Relaxed structures from a DFT study of one Ca atom on free-standing monolayer h-BN with a single N vacancy

They can include metastable forms and reference structures, such as a clean host or a free molecule. Learned potentials proposed many of the starting structures, and made any amorphous part.

A slab (B36CaN35, net moment 1 μB), relaxed in r2SCAN+rVV10:
72
Lattice="14.9964 0 0 -7.4982 12.9873 0 0 0 14" pbc="T T F"
N -0.004 4.343 5.745
B 7.511 11.606 5.683
B -0.006 2.905 5.78
B -1.255 5.057 5.813
B 1.25 5.056 5.794
N -1.254 6.498 5.847
N 1.251 6.498 5.833
N 7.497 8.656 5.816
B 6.262 9.396 5.834
N 8.73 10.847 5.837
N 6.275 10.859 5.814
N 1.183 2.118 5.92
B 2.46 2.845 5.946
N -2.487 4.307 5.891
N 2.48 4.301 5.858
B 3.737 5.031 5.905
B 11.252 5.034 5.933
N 3.747 6.483 5.883
N 6.246 6.48 5.898
N 8.745 6.48 5.911
N 11.245 6.483 5.909
B -2.505 7.217 5.906
B -0.001 7.221 5.874
B 2.503 7.218 5.884
B 5.001 7.212 5.888
B 7.496 7.205 5.873
B 9.992 7.21 5.91
N 5.011 8.664 5.888
N 9.986 8.659 5.915
B 8.736 9.389 5.853
N -1.197 2.135 5.971
B 12.524 2.855 5.988
N 4.984 4.307 5.983
N 7.494 4.311 6.023
N 10.005 4.309 6.006
B 6.241 5.032 5.968
B 8.748 5.032 5.98
N -2.507 8.66 5.973
N 0 8.662 5.97
N 2.508 8.662 5.952
B -3.761 9.382 5.991
B -1.255 9.382 6.028
B 1.255 9.383 6.017
B 3.762 9.386 5.964
N 3.704 2.14 6.104
N 6.231 2.15 6.15
N 11.283 2.145 6.136
B 4.971 2.861 6.081
B 7.494 2.866 6.112
B 10.016 2.864 6.102
N -3.771 10.82 6.096
N -1.259 10.822 6.134
N 1.259 10.824 6.124
N 3.775 10.826 6.07
B -5.029 11.544 6.076
B 5.034 11.552 6.059
B 0.975 0.619 6.168
B 3.65 0.694 6.21
B 6.22 0.706 6.198
B 8.771 0.707 6.2
B 11.338 0.698 6.22
B 13.995 0.653 6.238
N 8.758 2.151 6.158
B -2.522 11.538 6.165
B 0 11.539 6.163
B 2.522 11.54 6.152
N -2.554 12.979 6.219
N -0.002 12.982 6.205
N 2.549 12.981 6.217
N -5.133 12.962 6.263
N 5.127 12.969 6.268
Ca 0.067 2.03 8.317

A slab (B36CaN35, net moment 1 μB), relaxed in r2SCAN+rVV10:
72
Lattice="14.9964 0 0 -7.4982 12.9873 0 0 0 14" pbc="T T F"
B 1.083 0.509 5.7
N 1.153 2.041 5.713
N 6.307 10.968 5.711
B 7.599 11.791 5.698
B 2.42 2.812 5.769
N 2.458 4.284 5.759
N 4.971 4.327 5.837
B 1.223 5.029 5.812
B 3.714 5.037 5.78
N 1.239 6.484 5.831
N 3.739 6.499 5.767
N 6.236 6.518 5.836
B 2.489 7.221 5.799
B 4.993 7.252 5.78
N 2.502 8.672 5.832
N 5.017 8.716 5.759
B 3.754 9.413 5.814
B 6.272 9.485 5.768
N 3.701 2.143 5.884
B 4.959 2.881 5.908
N -0.02 4.3 5.905
B 6.223 5.065 5.885
B -0.006 7.21 5.932
B 7.482 7.251 5.905
N 7.493 8.71 5.881
B 1.251 9.387 5.934
N 3.765 10.855 5.908
N 6.217 2.17 6.014
B -0.032 2.84 5.95
B 7.472 2.896 6.043
N 7.473 4.343 5.989
B -1.259 5.036 6.014
B 8.726 5.067 6.041
N -1.256 6.485 6.005
N 8.727 6.518 6.011
N -0.001 8.658 5.973
N 1.254 10.832 6.008
B 2.508 11.559 6.017
B 5.023 11.595 5.952
N 4.965 0.003 6.116
N 7.483 0.009 6.093
N 9.997 0.013 6.12
B 3.7 0.716 6.056
B 6.224 0.727 6.076
B 8.738 0.731 6.114
N 8.726 2.177 6.126
N 9.976 4.341 6.124
N 12.485 4.323 6.117
B 11.234 5.054 6.111
N 11.232 6.502 6.088
B -2.504 7.21 6.067
B 9.98 7.233 6.071
N -2.501 8.655 6.096
N 9.979 8.685 6.111
B -3.75 9.376 6.129
B -1.249 9.379 6.06
B 8.728 9.424 6.051
N -1.248 10.826 6.098
N -6.262 10.889 6.118
B -4.977 11.531 6.126
B -2.497 11.546 6.132
B 0.002 11.551 6.071
N -5.066 12.965 6.125
B 11.253 0.73 6.224
B 9.981 2.896 6.173
B 12.492 2.877 6.221
N -3.739 10.817 6.153
N 12.517 0.008 6.281
N 13.749 2.144 6.279
N 11.233 2.173 6.263
B 13.766 0.712 6.57
Ca -6.688 12.548 8.302

A slab (B36CaN35, net moment 1 μB), relaxed in r2SCAN+rVV10:
72
Lattice="14.9964 0 0 -7.4982 12.9873 0 0 0 14" pbc="T T F"
Ca 0.02 2.015 5.67
N -5.132 12.964 7.74
N 5.129 12.965 7.738
B 0.983 0.631 7.803
B 14.005 0.639 7.785
B 3.652 0.695 7.788
B 6.221 0.706 7.803
B 8.773 0.706 7.802
B 11.341 0.696 7.782
N 6.233 2.15 7.845
N 8.76 2.15 7.84
B -2.523 11.538 7.847
B -0.001 11.539 7.843
N -2.553 12.98 7.786
N -0.001 12.982 7.798
N 2.551 12.98 7.786
N 3.707 2.142 7.88
N 11.286 2.143 7.865
B 4.974 2.862 7.908
B 7.496 2.866 7.884
B 10.019 2.862 7.896
N -3.773 10.822 7.924
N -1.26 10.823 7.876
N 1.259 10.823 7.881
N 3.773 10.823 7.936
B -5.032 11.546 7.94
B 2.522 11.539 7.854
B 5.032 11.548 7.948
N -1.193 2.129 8.032
B 2.464 2.849 8.029
B 12.528 2.851 8.01
N 4.986 4.307 8.006
N 7.496 4.31 7.975
N 10.007 4.308 7.991
B 6.243 5.032 8.029
B 8.75 5.032 8.021
N -2.508 8.66 8.035
N -0.001 8.662 8.029
N 2.507 8.661 8.049
B -3.762 9.383 8.026
B -1.256 9.382 7.978
B 1.255 9.383 7.985
B 3.761 9.384 8.041
N 1.188 2.125 8.05
N -2.485 4.305 8.1
N 2.482 4.303 8.119
B 3.739 5.032 8.081
B 11.254 5.033 8.062
N -1.254 6.498 8.142
N 3.748 6.483 8.11
N 6.247 6.479 8.105
N 8.747 6.479 8.096
N 11.246 6.483 8.092
B -2.505 7.217 8.093
B -0.001 7.221 8.116
B 2.503 7.218 8.108
B 5.001 7.211 8.114
B 7.497 7.205 8.137
B 9.993 7.21 8.099
N 5.01 8.662 8.119
N 9.985 8.661 8.104
B -0.002 2.906 8.202
N -0.002 4.344 8.232
B -1.254 5.056 8.172
B 1.251 5.056 8.183
N 1.252 6.498 8.152
N 7.497 8.655 8.201
B 6.26 9.393 8.178
B 8.735 9.391 8.168
N 6.271 10.854 8.195
N 8.726 10.851 8.185
B 7.501 11.605 8.33

A slab (B36CaN35, net moment 1 μB), relaxed in r2SCAN+rVV10:
72
Lattice="14.9964 0 0 -7.4982 12.9873 0 0 0 14" pbc="T T F"
Ca 6.707 12.509 5.698
B 1.228 0.71 7.433
N 2.477 0.008 7.722
N 1.244 2.143 7.723
N 3.761 2.172 7.739
B 3.741 0.73 7.78
B 2.501 2.876 7.782
B 5.013 2.896 7.829
N 3.737 10.816 7.844
N 4.997 0.013 7.884
N 7.511 0.009 7.909
N 10.028 0.003 7.883
B 6.255 0.731 7.888
B 8.77 0.727 7.925
B 11.294 0.716 7.945
N 6.268 2.176 7.876
N 2.508 4.322 7.889
N 5.018 4.341 7.879
B 3.76 5.053 7.893
N 3.762 6.502 7.915
B 2.502 7.21 7.938
B 5.013 7.233 7.931
N 2.499 8.655 7.907
N 5.015 8.685 7.889
B 1.246 9.379 7.945
B 3.747 9.376 7.87
B 6.266 9.425 7.948
N 1.246 10.825 7.904
N 6.261 10.89 7.876
B 2.494 11.546 7.867
B 4.974 11.531 7.871
B -0.004 11.55 7.933
N 5.062 12.965 7.876
N 8.777 2.17 7.988
B 7.522 2.896 7.96
N 7.521 4.343 8.014
B 1.256 5.035 7.994
B 6.268 5.067 7.962
N 1.254 6.485 8.004
N 6.267 6.518 7.992
N -0.002 8.658 8.036
N -1.256 10.832 7.998
B -2.511 11.559 7.989
N 11.292 2.143 8.119
B 0.029 2.839 8.056
B 10.035 2.881 8.096
N 0.018 4.299 8.104
B 8.77 5.065 8.122
B 0.004 7.21 8.078
B 7.512 7.251 8.1
N 7.501 8.71 8.122
B -1.254 9.387 8.076
N -3.767 10.855 8.101
B -5.026 11.595 8.054
B 12.574 2.812 8.238
N 10.022 4.327 8.17
B -1.225 5.029 8.199
B 11.28 5.037 8.23
N -3.742 6.499 8.246
N -1.241 6.484 8.182
N 8.758 6.518 8.172
B -2.492 7.221 8.215
B 10.001 7.252 8.231
N -2.505 8.672 8.181
B -3.757 9.413 8.197
B 8.721 9.486 8.238
B 13.909 0.509 8.301
N -1.155 2.04 8.294
N -2.461 4.283 8.251
N -5.02 8.717 8.251
N -6.311 10.969 8.293
B 7.394 11.794 8.302

A slab (B36CaN35, net moment 1 μB), relaxed in r2SCAN+rVV10:
72
Lattice="14.9964 0 0 -7.4982 12.9873 0 0 0 14" pbc="T T F"
Ca 13.459 0.323 5.709
B 7.447 11.597 7.446
N -1.173 2.079 7.73
N 7.494 8.646 7.705
B 8.728 9.402 7.71
N 6.243 10.819 7.732
N 8.705 10.867 7.659
B 12.556 2.825 7.835
B 0.02 2.894 7.812
N -2.473 4.285 7.779
N 0.008 4.331 7.77
B -1.242 5.043 7.769
B 11.267 5.02 7.822
N -1.252 6.489 7.811
N 8.753 6.471 7.806
N 11.25 6.475 7.802
B -2.504 7.213 7.828
B 7.502 7.198 7.79
B 9.996 7.208 7.793
N 9.98 8.664 7.783
B 6.25 9.366 7.776
N 2.496 4.313 7.936
N 10.018 4.296 7.895
B 1.256 5.047 7.86
B 8.761 5.024 7.89
N 1.251 6.491 7.885
N 3.752 6.478 7.929
N 6.253 6.472 7.867
B -0.002 7.213 7.882
B 2.502 7.207 7.935
B 5.003 7.197 7.896
N 5.004 8.644 7.89
N -2.515 8.66 7.892
B -3.771 9.389 7.881
N 11.302 2.126 8.012
N 1.225 2.156 8.006
B 2.484 2.865 8.028
B 10.032 2.853 8.004
N 4.999 4.306 8.011
N 7.509 4.303 7.971
B 3.749 5.032 7.959
B 6.253 5.026 7.95
N 2.502 8.65 7.993
N -0.006 8.656 7.969
B -1.263 9.378 7.986
B 1.249 9.373 8.037
B 3.756 9.365 7.994
N -3.793 10.831 7.996
B 5.028 11.515 8.038
B -5.063 11.56 7.973
N 6.247 2.145 8.139
N 8.774 2.141 8.097
B 4.988 2.861 8.107
B 7.509 2.86 8.071
N -1.269 10.82 8.092
N 1.254 10.815 8.133
N 3.767 10.806 8.099
B -2.535 11.538 8.107
B -0.007 11.533 8.145
B 14.097 0.62 8.178
B 3.661 0.701 8.212
B 6.226 0.702 8.177
B 8.778 0.699 8.165
B 11.347 0.687 8.155
N 3.724 2.146 8.157
B 2.518 11.526 8.164
N -5.139 12.979 8.248
N -2.55 12.979 8.19
N 0.004 12.976 8.181
N 2.56 12.97 8.194
N 5.154 12.953 8.177
B 1.045 0.728 8.291

A slab (B36CaN35, net moment 1 μB), relaxed in r2SCAN+rVV10:
72
Lattice="14.9964 0 0 -7.4982 12.9873 0 0 0 14" pbc="T T F"
B -4.982 12.429 5.739
Ca 0.531 0.827 6.03
N -4.801 12.933 7.026
B 3.799 0.77 7.547
N 1.237 2.253 7.501
B -5.008 11.528 7.505
N 3.75 2.199 7.653
B 2.465 2.919 7.682
N 4.992 0.03 7.881
N 13.786 2.061 7.928
B 0.04 2.884 7.862
B 4.986 2.917 7.881
N -3.772 10.835 7.877
N -6.344 10.993 7.872
B 13.763 0.571 8.023
B 6.233 0.75 8.019
N 6.237 2.194 7.987
B 12.516 2.842 8.036
N 2.491 4.355 7.951
N 4.988 4.359 7.986
B 3.731 5.074 8.026
N 9.944 8.726 8.013
B -3.778 9.411 8.018
B 8.692 9.49 8.001
B -2.531 11.564 7.951
B 7.361 11.704 7.986
N 7.473 0.023 8.148
N 8.735 2.187 8.122
N 11.243 2.164 8.103
B 7.484 2.915 8.063
B 9.988 2.903 8.107
N -0.021 4.329 8.072
N 9.984 4.347 8.079
N 12.493 4.303 8.063
N 7.486 4.36 8.062
B -1.263 5.048 8.111
B 1.232 5.055 8.066
B 6.233 5.084 8.056
B 8.734 5.083 8.076
B 11.239 5.057 8.079
N 3.728 6.516 8.139
N 6.232 6.532 8.106
N 8.725 6.533 8.072
N 11.219 6.514 8.086
B -2.526 7.23 8.129
B 4.974 7.241 8.15
B 7.478 7.264 8.093
B 9.966 7.265 8.06
N -2.535 8.675 8.125
N 7.47 8.722 8.089
B 6.213 9.418 8.144
N -1.287 10.844 8.12
N 6.195 10.863 8.135
N 9.968 0.014 8.219
B 8.722 0.742 8.169
B 11.219 0.728 8.173
N -1.279 6.497 8.159
N 1.221 6.501 8.167
B -0.03 7.221 8.19
B 2.469 7.223 8.186
N -0.038 8.669 8.216
N 2.461 8.667 8.243
N 4.968 8.685 8.195
B -1.287 9.397 8.158
B 1.209 9.39 8.242
B 3.706 9.385 8.24
N 1.206 10.837 8.248
B 4.929 11.536 8.204
B -0.04 11.564 8.178
N 4.965 12.975 8.166
N 3.694 10.826 8.261
B 2.451 11.556 8.252

A slab (B36CaN35, net moment 1 μB), relaxed in r2SCAN+rVV10:
72
Lattice="14.9964 0 0 -7.4982 12.9873 0 0 0 14" pbc="T T F"
B 1.151 0.54 5.713
N 1.171 2.048 5.751
N 3.719 2.153 5.841
B 2.436 2.821 5.783
N 2.466 4.29 5.8
B 3.72 5.043 5.812
N 3.741 6.504 5.807
B 2.486 7.217 5.844
B 4.994 7.254 5.825
N 5.014 8.721 5.799
B 3.743 9.407 5.832
B 6.269 9.484 5.839
N 6.298 10.977 5.821
B 7.589 11.892 5.811
B 4.97 2.89 5.889
N 4.98 4.338 5.852
B 1.226 5.024 5.883
B 6.23 5.074 5.92
N 1.238 6.481 5.897
N 6.24 6.529 5.892
N 2.495 8.668 5.859
N 3.745 10.849 5.904
B 3.722 0.719 5.973
B 6.231 0.732 6.043
N 6.228 2.177 5.988
B -0.02 2.825 6.024
B 7.478 2.904 6.048
N -0.015 4.289 5.997
N 7.48 4.353 6.023
B -0.008 7.206 6.005
B 7.486 7.262 5.985
N -0.005 8.656 6.025
N 7.492 8.725 5.978
B 1.244 9.385 5.959
N 1.245 10.831 6.008
B 2.491 11.559 6.011
B 4.99 11.587 5.967
N -5.019 12.971 5.998
N 4.983 0.007 6.066
N 7.486 0.011 6.075
N 9.988 0.013 6.117
B 8.734 0.736 6.11
N 8.731 2.181 6.136
B -1.253 5.029 6.112
B 8.731 5.076 6.104
N -1.256 6.481 6.099
N 8.729 6.529 6.095
B -1.252 9.381 6.114
N -1.251 10.827 6.114
B -2.499 11.553 6.141
B -0.005 11.553 6.067
B 11.236 0.732 6.232
B 9.983 2.9 6.212
N 9.98 4.346 6.191
N 12.492 4.313 6.213
B 11.24 5.054 6.202
N 11.232 6.507 6.191
B -2.504 7.213 6.165
B 9.981 7.248 6.169
N -5.024 8.704 6.212
N -2.504 8.659 6.183
B -3.751 9.391 6.225
B 8.725 9.46 6.155
N -3.742 10.829 6.227
B -4.981 11.558 6.185
N 12.491 0 6.276
N 13.762 2.11 6.342
N 11.234 2.169 6.3
B 12.505 2.861 6.291
N -6.282 10.93 6.258
B 13.765 0.658 6.561
Ca 7.021 11.503 8.287

A slab (B36CaN35, net moment 1 μB), relaxed in r2SCAN+rVV10:
72
Lattice="14.9964 0 0 -7.4982 12.9873 0 0 0 14" pbc="T T F"
Ca 7.699 11.687 5.778
N 6.051 10.687 6.67
B 4.917 11.44 7.063
B 6.155 9.374 7.188
N 4.966 12.907 7.226
B 11.24 0.674 7.39
N 3.675 10.765 7.367
N 11.261 2.12 7.526
N 4.944 8.622 7.477
N 7.463 8.733 7.452
B 3.692 9.331 7.494
B 2.463 11.507 7.506
N 2.485 12.956 7.456
B 13.732 0.497 7.615
B 8.76 0.708 7.605
N 8.765 2.157 7.614
B 10.018 2.87 7.588
N 10.004 4.323 7.637
N 6.249 6.514 7.629
N 8.736 6.529 7.647
B 4.975 7.203 7.644
B 7.487 7.27 7.578
N 13.775 2.012 7.748
B 12.532 2.798 7.66
B 7.526 2.894 7.715
N 7.514 4.343 7.685
N 12.502 4.268 7.731
B 11.254 5.032 7.701
B 6.264 5.071 7.725
B 8.757 5.071 7.654
N 11.224 6.496 7.749
B 9.972 7.263 7.722
N 2.455 8.611 7.673
B 1.218 9.343 7.728
B 8.663 9.527 7.704
N 1.224 10.789 7.675
N 0.024 12.974 7.743
N 6.287 2.172 7.842
N 5.023 4.342 7.849
B -1.252 4.991 7.83
N -1.27 6.448 7.843
N 3.734 6.471 7.778
B -2.516 7.195 7.82
B -0.022 7.172 7.848
B 2.472 7.174 7.779
N -0.029 8.62 7.822
N 9.936 8.735 7.783
N -6.304 11.04 7.798
B -0.003 11.526 7.77
B 6.3 0.725 7.866
B 0.011 2.78 7.946
B 5.042 2.903 7.933
N -0.007 4.248 7.91
B 1.238 4.995 7.927
B 3.754 5.037 7.876
N 1.226 6.444 7.862
N -2.527 8.645 7.859
B -3.773 9.393 7.872
B -1.269 9.357 7.857
N -1.249 10.804 7.87
N 5.071 0.001 7.992
N 2.51 4.307 7.97
N -3.738 10.832 7.953
B -2.477 11.544 7.954
B -4.966 11.59 8.015
B 7.668 12.602 8.045
B 3.855 0.745 8.113
N 1.295 2.125 8.127
N 3.809 2.182 8.081
B 2.532 2.87 8.077
N 2.645 0.023 8.2
B 1.377 0.68 8.222

A slab (B36CaN35, net moment 1 μB), relaxed in r2SCAN+rVV10:
72
Lattice="14.9964 0 0 -7.4982 12.9873 0 0 0 14" pbc="T T F"
Ca 7.021 11.512 5.714
B 13.766 0.659 7.438
N 12.492 0 7.726
N 13.762 2.111 7.661
N 11.235 2.17 7.704
B 12.505 2.861 7.714
N -6.282 10.929 7.743
B 11.237 0.732 7.771
B 9.984 2.9 7.791
N 9.981 4.346 7.813
N 12.492 4.314 7.792
B 11.24 5.054 7.802
N 11.233 6.507 7.811
B -2.503 7.213 7.836
B 9.981 7.248 7.832
N -5.023 8.703 7.788
N -2.503 8.659 7.815
B -3.751 9.39 7.774
B 8.726 9.46 7.846
N -3.742 10.829 7.77
B -4.98 11.557 7.813
N 4.983 0.007 7.928
N 7.486 0.011 7.922
N 9.989 0.013 7.885
B 8.735 0.736 7.89
N 8.731 2.181 7.865
B 7.479 2.904 7.95
B -1.253 5.029 7.89
B 8.731 5.076 7.898
N -1.255 6.482 7.901
N 8.73 6.529 7.906
B -1.252 9.381 7.884
N -1.25 10.827 7.881
B -2.498 11.553 7.854
B -0.005 11.553 7.93
B 3.722 0.719 8.02
B 6.232 0.732 7.952
N 6.228 2.177 8.007
B -0.019 2.825 7.977
N -0.014 4.29 8.004
N 7.48 4.353 7.975
B -0.007 7.206 7.994
B 7.487 7.262 8.015
N -0.004 8.656 7.973
N 7.493 8.725 8.024
B 1.244 9.385 8.04
N 1.245 10.831 7.991
B 2.492 11.56 7.99
B 4.991 11.588 8.036
N -5.02 12.971 7.998
B 4.971 2.89 8.105
N 4.981 4.338 8.143
B 1.226 5.025 8.116
B 6.231 5.074 8.078
N 1.239 6.481 8.101
N 6.241 6.529 8.106
N 2.496 8.668 8.14
N 3.746 10.849 8.098
N 1.171 2.048 8.248
N 3.719 2.153 8.153
B 2.437 2.821 8.213
N 2.466 4.29 8.196
B 3.721 5.043 8.184
N 3.742 6.504 8.19
B 2.487 7.217 8.154
B 4.995 7.254 8.174
N 5.015 8.721 8.201
B 3.744 9.407 8.169
B 6.27 9.485 8.162
N 6.299 10.977 8.182
B 7.591 11.89 8.192
B 1.15 0.54 8.286

A slab (B36CaN35, net moment 1 μB), relaxed in r2SCAN+rVV10:
72
Lattice="14.9964 0 0 -7.4982 12.9873 0 0 0 14" pbc="T T F"
B 7.607 11.73 5.718
B 1.004 0.475 5.797
N 1.143 2.05 5.815
B 2.421 2.823 5.833
N 2.455 4.291 5.795
B 1.224 5.048 5.828
B 3.714 5.042 5.821
N 3.737 6.502 5.805
B 2.492 7.232 5.839
B 4.993 7.251 5.813
N 5.017 8.714 5.8
B 6.275 9.475 5.786
N 6.311 10.957 5.751
N -0.023 4.325 5.901
N 4.966 4.326 5.886
B 6.221 5.062 5.917
N 1.24 6.498 5.855
N 6.233 6.513 5.855
B 7.482 7.246 5.896
N 2.506 8.681 5.889
N 7.494 8.698 5.85
B 3.761 9.42 5.876
N 3.691 2.143 5.965
B -0.041 2.877 5.963
B 4.954 2.88 5.973
N 7.47 4.341 6.017
B -1.266 5.056 6.008
B 8.724 5.066 6.046
N -1.258 6.5 6.005
N 8.727 6.513 5.993
B -0.006 7.224 5.954
B 9.981 7.232 6.048
N 0.001 8.669 6.016
B 1.255 9.397 5.994
B 8.737 9.412 5.983
N -6.244 10.857 6.006
N 3.777 10.862 5.986
B 5.042 11.599 6.017
B 3.672 0.708 6.141
N 6.211 2.17 6.079
B 7.469 2.895 6.09
N 9.976 4.343 6.129
N 12.482 4.338 6.112
B 11.229 5.062 6.106
N 11.233 6.506 6.076
B -2.508 7.222 6.067
N -2.502 8.664 6.113
N 9.985 8.676 6.074
B -3.754 9.381 6.142
B -1.25 9.388 6.106
N 1.258 10.841 6.083
B 0.001 11.556 6.146
B 2.517 11.565 6.095
N 4.95 0.005 6.196
N 7.481 0.013 6.169
N 10.009 0.019 6.193
B 6.214 0.727 6.151
B 8.742 0.733 6.182
N 8.726 2.178 6.173
B 9.98 2.899 6.199
B 12.483 2.897 6.226
N -3.749 10.82 6.223
N -1.251 10.833 6.169
B -4.998 11.528 6.181
B -2.507 11.547 6.213
N -5.103 12.97 6.243
N 12.55 0.021 6.333
B 11.273 0.735 6.276
N -1.252 2.175 6.274
N 11.237 2.18 6.288
B 13.807 0.743 6.562
Ca 1.034 1.151 8.282

A slab (B36CaN35, net moment 1 μB), relaxed in r2SCAN+rVV10:
72
Lattice="14.9964 0 0 -7.4982 12.9873 0 0 0 14" pbc="T T F"
N 3.245 0.683 5.43
B -4.979 12.685 5.865
B 3.943 0.957 6.65
B -5.146 11.456 6.896
N 4.99 0.054 7.189
N -3.827 10.845 7.256
B -2.569 11.588 7.266
N 3.733 2.2 7.421
B 6.215 0.748 7.51
B 2.454 2.913 7.536
B -3.813 9.421 7.5
N -1.328 10.853 7.491
N 6.22 2.194 7.625
B 4.967 2.919 7.629
N 2.466 4.364 7.619
N -2.57 8.682 7.587
N 9.915 8.723 7.635
B -1.322 9.407 7.571
N 8.6 10.961 7.562
B -0.075 11.563 7.615
N 7.449 0.019 7.66
B 13.743 0.588 7.746
B 8.697 0.738 7.747
N 13.762 2.057 7.737
N 1.257 2.184 7.698
B 0.019 2.846 7.691
B 12.497 2.836 7.748
B 7.464 2.911 7.736
N -0.044 4.316 7.658
N 12.468 4.301 7.724
B -1.287 5.041 7.678
B 1.2 5.054 7.655
B 3.705 5.076 7.709
B 11.217 5.052 7.736
N -1.309 6.497 7.663
N 1.188 6.505 7.693
N 11.192 6.512 7.7
B -2.555 7.232 7.652
B -0.064 7.226 7.668
B 2.435 7.224 7.738
B 9.941 7.26 7.713
N -0.074 8.675 7.655
B 1.174 9.391 7.709
B 8.657 9.463 7.694
N 1.17 10.836 7.717
B 7.308 11.675 7.688
N 9.941 0.009 7.795
B 11.196 0.724 7.799
N 8.713 2.183 7.766
N 11.219 2.16 7.784
B 9.967 2.898 7.779
N 9.961 4.344 7.778
N 4.961 4.357 7.767
N 7.462 4.357 7.802
B 6.208 5.078 7.807
B 8.711 5.077 7.796
N 3.697 6.519 7.767
N 6.203 6.526 7.836
N 8.7 6.529 7.795
B 4.943 7.236 7.818
B 7.449 7.251 7.821
N 2.425 8.668 7.766
N 4.932 8.679 7.842
N 7.437 8.708 7.82
B 3.67 9.382 7.816
B 6.176 9.404 7.83
N 3.656 10.824 7.836
N 6.152 10.848 7.825
B 4.89 11.536 7.833
B 2.414 11.554 7.786
N 4.943 12.97 7.808
Ca 1.835 0.31 8.57
